Relaxed point defects in ZnAlIr2 (Fm-3m)

Each is one defect in a periodic cell, named by the atoms that it adds and removes. Nearby atoms may have rearranged, and its site needn't be the most stable one. Unless it was free, the lattice is the bulk crystal's, which may come from another functional.

One interstitial H atom (Al8HIr16Zn8), relaxed in r2SCAN with the lattice free:
33
Lattice="-5.9979 0 5.995 0.0063 6.0222 6.0012 -0.0063 6.0222 -6.0012" pbc="T T T"
Zn -0.057 6.022 -5.943
Zn -0.012 3.038 -2.989
Zn -3.002 6.022 -2.987
Zn -0.012 9.006 -2.989
Ir -1.513 4.518 -1.473
Ir -1.513 7.526 -1.473
H -4.427 6.022 -1.078
Zn -2.985 2.993 0.034
Al -0.013 3.025 0.038
Al -0.013 9.019 0.038
Zn -2.985 9.051 0.034
Al -2.916 6.022 0.087
Ir -1.503 1.504 1.532
Ir -4.494 4.518 1.505
Ir -1.486 4.511 1.533
Ir -4.494 7.525 1.505
Ir -1.486 7.532 1.533
Ir -1.503 10.54 1.532
Al -2.982 3.031 3.007
Al -5.994 6.022 3.024
Zn -2.999 6.022 3.027
Al -0.007 6.022 3.009
Al -2.982 9.013 3.007
Ir -4.499 1.61 4.509
Ir -4.496 4.522 4.52
Ir -1.483 4.516 4.52
Ir -4.496 7.522 4.52
Ir -1.483 7.528 4.52
Ir -4.499 10.434 4.509
Zn -5.989 6.022 6.016
Al -2.999 6.022 6.019
Ir -4.496 4.516 7.529
Ir -4.496 7.528 7.529
